Relaxed structures from a DFT study of a single Al adatom on bare RuAl(110)

They can include metastable forms and reference structures, such as a clean host or a free molecule. Learned potentials proposed many of the starting structures, and made any amorphous part.

A clean slab (32 Al and 32 Ru atoms), relaxed in r2SCAN+rVV10 with the first 32 atoms held:
64
Lattice="11.9071 0 0 -5.9535 8.4196 0 0 0 21.8" pbc="T T F"
Al 1.488 0 2
Al 4.465 0 2
Al 7.442 0 2
Al 10.419 0 2
Ru 0 2.105 2
Ru 2.977 2.105 2
Ru 5.954 2.105 2
Ru 8.93 2.105 2
Al -1.488 4.21 2
Al 1.488 4.21 2
Al 4.465 4.21 2
Al 7.442 4.21 2
Ru -2.977 6.315 2
Ru 0 6.315 2
Ru 2.977 6.315 2
Ru 5.954 6.315 2
Ru 0 0 4.105
Ru 2.977 0 4.105
Ru 5.954 0 4.105
Ru 8.93 0 4.105
Al -1.488 2.105 4.105
Al 1.488 2.105 4.105
Al 4.465 2.105 4.105
Al 7.442 2.105 4.105
Ru -2.977 4.21 4.105
Ru 0 4.21 4.105
Ru 2.977 4.21 4.105
Ru 5.953 4.21 4.105
Al -4.465 6.315 4.105
Al -1.488 6.315 4.105
Al 1.488 6.315 4.105
Al 4.465 6.315 4.105
Al 1.488 0 6.19
Al 4.465 0 6.19
Al 7.442 0 6.19
Al 10.419 0 6.19
Ru 0 2.105 6.194
Ru 2.977 2.105 6.194
Ru 5.954 2.105 6.194
Ru 8.93 2.105 6.194
Al -1.488 4.21 6.19
Al 1.488 4.21 6.19
Al 4.465 4.21 6.19
Al 7.442 4.21 6.19
Ru -2.977 6.315 6.194
Ru 0 6.315 6.194
Ru 2.977 6.315 6.194
Ru 5.954 6.315 6.194
Ru 0 0 8.294
Ru 2.977 0 8.294
Ru 5.954 0 8.294
Ru 8.93 0 8.294
Al -1.488 2.105 8.282
Al 1.488 2.105 8.282
Al 4.465 2.105 8.282
Al 7.442 2.105 8.282
Ru -2.977 4.21 8.294
Ru 0 4.21 8.294
Ru 2.977 4.21 8.294
Ru 5.953 4.21 8.294
Al -4.465 6.315 8.282
Al -1.488 6.315 8.282
Al 1.488 6.315 8.282
Al 4.465 6.315 8.282

A clean slab (32 Al and 32 Ru atoms), relaxed in rev-vdW-DF2 with the first 32 atoms held:
64
Lattice="11.9071 0 0 -5.9535 8.4196 0 0 0 21.8" pbc="T T F"
Al 1.488 0 2
Al 4.465 0 2
Al 7.442 0 2
Al 10.419 0 2
Ru 0 2.105 2
Ru 2.977 2.105 2
Ru 5.954 2.105 2
Ru 8.93 2.105 2
Al -1.488 4.21 2
Al 1.488 4.21 2
Al 4.465 4.21 2
Al 7.442 4.21 2
Ru -2.977 6.315 2
Ru 0 6.315 2
Ru 2.977 6.315 2
Ru 5.954 6.315 2
Ru 0 0 4.105
Ru 2.977 0 4.105
Ru 5.954 0 4.105
Ru 8.93 0 4.105
Al -1.488 2.105 4.105
Al 1.488 2.105 4.105
Al 4.465 2.105 4.105
Al 7.442 2.105 4.105
Ru -2.977 4.21 4.105
Ru 0 4.21 4.105
Ru 2.977 4.21 4.105
Ru 5.953 4.21 4.105
Al -4.465 6.315 4.105
Al -1.488 6.315 4.105
Al 1.488 6.315 4.105
Al 4.465 6.315 4.105
Al 1.488 0 6.205
Al 4.465 0 6.205
Al 7.442 0 6.205
Al 10.419 0 6.205
Ru 0 2.105 6.21
Ru 2.977 2.105 6.21
Ru 5.954 2.105 6.21
Ru 8.93 2.105 6.21
Al -1.488 4.21 6.205
Al 1.488 4.21 6.205
Al 4.465 4.21 6.205
Al 7.442 4.21 6.205
Ru -2.977 6.315 6.21
Ru 0 6.315 6.21
Ru 2.977 6.315 6.21
Ru 5.954 6.315 6.21
Ru 0 0 8.31
Ru 2.977 0 8.31
Ru 5.954 0 8.31
Ru 8.93 0 8.31
Al -1.488 2.105 8.346
Al 1.488 2.105 8.346
Al 4.465 2.105 8.346
Al 7.442 2.105 8.346
Ru -2.977 4.21 8.31
Ru 0 4.21 8.31
Ru 2.977 4.21 8.31
Ru 5.953 4.21 8.31
Al -4.465 6.315 8.346
Al -1.488 6.315 8.346
Al 1.488 6.315 8.346
Al 4.465 6.315 8.346

A clean slab (32 Al and 32 Ru atoms), relaxed in RPBE with the first 32 atoms held:
64
Lattice="11.9071 0 0 -5.9535 8.4196 0 0 0 21.8" pbc="T T F"
Al 1.488 0 2
Al 4.465 0 2
Al 7.442 0 2
Al 10.419 0 2
Ru 0 2.105 2
Ru 2.977 2.105 2
Ru 5.954 2.105 2
Ru 8.93 2.105 2
Al -1.488 4.21 2
Al 1.488 4.21 2
Al 4.465 4.21 2
Al 7.442 4.21 2
Ru -2.977 6.315 2
Ru 0 6.315 2
Ru 2.977 6.315 2
Ru 5.954 6.315 2
Ru 0 0 4.105
Ru 2.977 0 4.105
Ru 5.954 0 4.105
Ru 8.93 0 4.105
Al -1.488 2.105 4.105
Al 1.488 2.105 4.105
Al 4.465 2.105 4.105
Al 7.442 2.105 4.105
Ru -2.977 4.21 4.105
Ru 0 4.21 4.105
Ru 2.977 4.21 4.105
Ru 5.953 4.21 4.105
Al -4.465 6.315 4.105
Al -1.488 6.315 4.105
Al 1.488 6.315 4.105
Al 4.465 6.315 4.105
Al 1.488 0 6.244
Al 4.465 0 6.244
Al 7.442 0 6.244
Al 10.419 0 6.244
Ru 0 2.105 6.241
Ru 2.977 2.105 6.241
Ru 5.954 2.105 6.241
Ru 8.93 2.105 6.241
Al -1.488 4.21 6.244
Al 1.488 4.21 6.244
Al 4.465 4.21 6.244
Al 7.442 4.21 6.244
Ru -2.977 6.315 6.241
Ru 0 6.315 6.241
Ru 2.977 6.315 6.241
Ru 5.954 6.315 6.241
Ru 0 0 8.389
Ru 2.977 0 8.389
Ru 5.954 0 8.389
Ru 8.93 0 8.389
Al -1.488 2.105 8.396
Al 1.488 2.105 8.396
Al 4.465 2.105 8.396
Al 7.442 2.105 8.396
Ru -2.977 4.21 8.389
Ru 0 4.21 8.389
Ru 2.977 4.21 8.389
Ru 5.953 4.21 8.389
Al -4.465 6.315 8.396
Al -1.488 6.315 8.396
Al 1.488 6.315 8.396
Al 4.465 6.315 8.396
